Relaxed structures: C2/c SrGa4O7(001) on Pn-3m Ag2O(110)

1 cell of SrGa4O7(001) on 2 of Ag2O(110), with [110] along [1-11]; the film is strained by +2.6% and −0.6% in the plane and −0.6% along its normal. The learned potential PET-MAD placed the film on the substrate, for up to three pairs of terminations. DFT then relaxed up to 6 Å on each side of the interface, with the rest of the substrate held and the rest of the film rigid, and the same atoms of each slab alone.

The interface (56 Ag, 28 Ga, 77 O and 7 Sr atoms), relaxed in r2SCAN+rVV10:
168
Lattice="4.7286 6.6872 0 -4.7286 6.6872 0 0 0 53.76" pbc="T T F"
Ag -2.579 6.701 6.52
Ag 2.149 6.701 6.52
O -4.635 6.704 7.189
O 0.094 6.704 7.189
O -2.198 3.36 7.276
O -2.198 10.047 7.276
Ag -0.881 1.828 7.466
Ag -0.868 4.883 7.454
Ag -0.881 8.515 7.466
Ag -0.868 11.57 7.454
Ag 1.35 3.359 8.936
Ag 1.35 10.047 8.936
Ag -3.721 6.694 9.1
Ag 1.008 6.694 9.1
Ag -1.135 1.686 10.638
O 0.085 3.356 10.583
Ag -1.137 5.024 10.645
Ag -1.136 8.374 10.638
O 0.085 10.043 10.583
Ag -1.137 11.711 10.645
O -2.348 6.7 10.667
O 2.38 6.7 10.667
Ag 1.182 3.344 12.319
Ag -3.546 6.687 12.319
Ag 1.182 6.687 12.319
Ag 1.182 10.031 12.319
O 0 0 13.991
Ag -1.182 1.672 13.991
O -2.364 3.344 13.991
O 2.364 3.344 13.991
Ag -1.182 5.015 13.991
Ag 3.546 5.015 13.991
O 0 6.687 13.991
Ag -1.182 8.359 13.991
Ag 1.182 3.344 15.663
Ag -3.546 6.687 15.663
Ag 1.182 6.687 15.663
Ag 1.182 10.031 15.663
Ag -1.182 1.672 17.335
O 0 3.344 17.335
Ag -1.182 5.015 17.335
Ag 3.546 5.015 17.335
O -2.364 6.687 17.335
O 2.364 6.687 17.335
Ag -1.182 8.359 17.335
O 0 10.031 17.335
Ag 1.182 3.344 19.006
Ag -3.546 6.687 19.006
Ag 1.182 6.687 19.006
Ag 1.182 10.031 19.006
O 0 0 20.678
Ag -1.182 1.672 20.678
O -2.364 3.344 20.678
O 2.364 3.344 20.678
Ag -1.182 5.015 20.678
Ag 3.546 5.015 20.678
O 0 6.687 20.678
Ag -1.182 8.359 20.678
Ag 1.182 3.344 22.35
Ag -3.546 6.687 22.35
Ag 1.182 6.687 22.35
Ag 1.182 10.031 22.35
O 2.617 6.783 23.783
Ag -1.013 1.878 23.91
O -2.188 6.602 23.888
Ag -1.059 11.705 23.897
Ag -1.094 8.364 23.975
Ag -0.925 4.984 24.08
O 0.132 10.035 24.143
O 0.385 3.404 24.298
Ag -3.754 6.918 25.213
Ag 1.221 6.969 25.309
Ag 0.887 10.367 26.074
Ag 1.211 3.29 26.287
O 3.976 7.303 26.368
O -0.337 7.197 26.616
Ag 3.327 5.211 26.702
Ag -1.695 5.652 26.979
Ag -1.572 2.375 27.192
Ag -1.238 8.852 27.534
O -2.772 4.087 27.891
Ag 0.889 5.664 27.876
Ag -4.071 7.196 27.917
O 2.315 3.804 28.36
O 3.263 6.336 29.254
O -2.631 7.625 29.305
O 0.349 7.045 29.625
Ga 1.901 10.619 29.767
Ga -1.392 11.288 29.78
O 2.859 9.056 29.903
Ga 2.059 7.424 30.122
Sr 0.642 2.661 30.201
O 0.189 10.587 30.347
Ga -1.326 6.942 30.351
O -1.718 5.115 30.764
O 2.237 4.198 31.214
O -1.497 7.849 31.93
O 2.085 7.076 31.973
O 0.215 1.452 32.261
Ga 1.737 5.342 32.56
Ga -1.619 4.766 32.651
O 2.282 9.827 32.739
Ga 3.227 8.27 32.837
Sr -0.331 9.851 32.755
Ga -2.931 7.669 33.059
O 0.102 4.88 33.222
O -2.787 5.884 33.623
O 2.96 4.971 33.887
O -2.547 8.773 34.456
O 3.167 7.85 34.654
O 0.283 8.844 34.965
Ga 3.405 6.091 35.252
O -1.852 3.949 35.508
Sr 0.796 3.917 35.504
Ga -2.758 5.536 35.493
Ga 1.992 9.035 35.525
Ga -1.301 8.457 35.788
O 0.264 12.395 36.071
O -1.594 6.708 36.387
O 2.14 5.752 36.564
O -1.696 9.555 37.198
O 2.038 8.598 37.368
O 0.176 2.918 37.688
Ga 1.739 6.852 37.971
O -2.438 4.674 38.249
Ga -1.551 6.274 38.23
Ga -1.532 3.086 38.263
Sr -0.357 11.393 38.254
Ga 1.764 2.53 38.505
O 0.156 6.464 38.794
O -2.728 7.458 39.101
O 2.982 6.533 39.304
O 2.182 3.621 39.916
O -1.561 2.698 40.114
O 0.283 10.379 40.425
Ga 3.405 7.627 40.712
Ga -2.737 3.883 40.985
O -1.852 5.484 40.967
Sr 0.796 5.452 40.963
Ga -2.758 7.071 40.953
Ga -1.301 9.992 41.248
O 0.264 0.556 41.53
O -1.594 8.244 41.847
O 2.14 7.287 42.024
O 2.986 4.4 42.632
O 1.907 10.196 42.821
O 0.166 4.415 43.165
Ga 1.791 8.413 43.443
Sr 4.25 6.342 43.644
Ga -1.469 7.8 43.681
Ga -1.497 4.343 43.839
Ga 1.746 3.997 43.962
O -2.3 6.144 43.992
O 0.244 7.904 44.256
O 3.333 8.476 44.431
O -2.582 8.975 44.572
O 2.24 5.217 45.282
O -1.755 4.19 45.68
Ga -2.705 5.74 45.908
O 0.227 12.347 45.92
Ga -1.271 2.341 46.265
Ga -1.133 11.293 46.343
Sr 0.588 6.908 46.504
Ga -2.692 8.774 46.533
O 0.413 2.73 46.787
O -1.946 7.105 46.772
O 2.274 8.145 47.203
O -1.278 9.775 47.17

The strained slab of C2/c SrGa4O7(001) alone (28 Ga, 49 O and 7 Sr atoms), relaxed in r2SCAN+rVV10:
84
Lattice="4.7286 6.6872 0 -4.7286 6.6872 0 0 0 32" pbc="T T F"
O 3.456 6.275 7.064
O -2.429 7.938 7.08
O 0.437 6.661 7.463
O 2.809 8.963 7.495
Sr 0.609 2.51 7.718
Ga 2.066 7.292 7.714
Ga -1.119 11.453 7.904
Ga -1.247 7.036 7.995
Ga 2.053 10.33 8.356
O 0.258 10.437 8.352
O -1.717 5.186 8.576
O 2.262 4.157 8.977
O 2.188 7.086 9.674
O -1.355 7.59 9.828
O 0.274 1.51 9.985
O -2.284 3.233 10.269
Ga 1.761 5.384 10.287
Ga -1.487 5.037 10.424
Ga 3.289 8.268 10.569
Sr -0.466 9.733 10.614
Ga -2.911 7.662 10.789
O 0.179 4.972 11.086
O -2.832 5.878 11.411
O 2.991 4.985 11.626
O -2.531 8.768 12.214
O 3.183 7.845 12.412
O 0.299 8.839 12.723
Ga 3.421 6.087 13.01
O -1.837 3.944 13.266
Sr 0.811 3.912 13.262
Ga -2.742 5.532 13.251
Ga 2.007 9.031 13.283
Ga -1.285 8.453 13.546
O 0.28 12.39 13.829
O -1.579 6.704 14.145
O 2.156 5.747 14.322
O -1.68 9.55 14.956
O 2.053 8.594 15.126
O 0.192 2.914 15.446
Ga 1.755 6.847 15.729
Ga -1.516 3.081 16.021
O -2.422 4.669 16.007
Ga -1.536 6.269 15.988
Sr -0.342 11.388 16.012
Ga 1.779 2.525 16.263
O 0.171 6.46 16.552
O -2.713 7.453 16.859
O 2.998 6.529 17.062
O 2.197 3.616 17.674
O -1.546 2.693 17.872
O 0.299 10.375 18.183
Ga 3.42 7.622 18.47
Ga -2.721 3.879 18.743
Sr 0.811 5.447 18.721
O -1.837 5.479 18.725
Ga -2.742 7.067 18.71
Ga -1.285 9.988 19.006
O 0.28 0.551 19.288
O -1.579 8.239 19.605
O 2.156 7.283 19.782
O 3.002 4.395 20.39
O 1.922 10.192 20.579
O 0.181 4.41 20.923
Ga 1.807 8.408 21.201
Sr 4.265 6.338 21.402
Ga -1.454 7.795 21.439
Ga -1.481 4.338 21.597
Ga 1.762 3.992 21.72
O -2.285 6.139 21.75
O 0.26 7.9 22.014
O 3.348 8.471 22.189
O -2.567 8.971 22.33
O 2.256 5.212 23.04
O -1.739 4.186 23.438
Ga -2.689 5.735 23.666
O 0.242 12.342 23.678
Ga -1.255 2.336 24.023
Ga -1.117 11.288 24.101
Sr 0.604 6.903 24.262
Ga -2.677 8.77 24.291
O 0.428 2.726 24.545
O -1.93 7.1 24.53
O -1.262 9.771 24.928
O 2.29 8.14 24.961
